Relaxed structures from a DFT study of gaseous GeFCl; name: chlorofluorogermylene

They can include metastable forms and fragments. An ion may have rearranged or come apart. Learned potentials proposed many of the starting structures.

The neutral form of GeFCl (1 Cl, 1 F and 1 Ge atoms, singlet), relaxed in ωB97X-D3(BJ):
3
pbc="F F F"
Ge 0.244 0.743 0.366
F -1.332 0.016 0.589
Cl 1.089 -0.76 -0.955

The cation of GeFCl (1 Cl, 1 F and 1 Ge atoms, charge +1, doublet), relaxed in ωB97X-D3(BJ):
3
pbc="F F F"
Ge 0.106 0.568 0.298
F -1.438 -0.013 0.632
Cl 1.332 -0.555 -0.931

The anion of GeFCl (1 Cl, 1 F and 1 Ge atoms, charge -1, doublet), relaxed in ωB97X-D3(BJ):
3
pbc="F F F"
Ge 0.244 0.808 0.405
F -1.382 -0.002 0.621
Cl 1.138 -0.806 -1.027
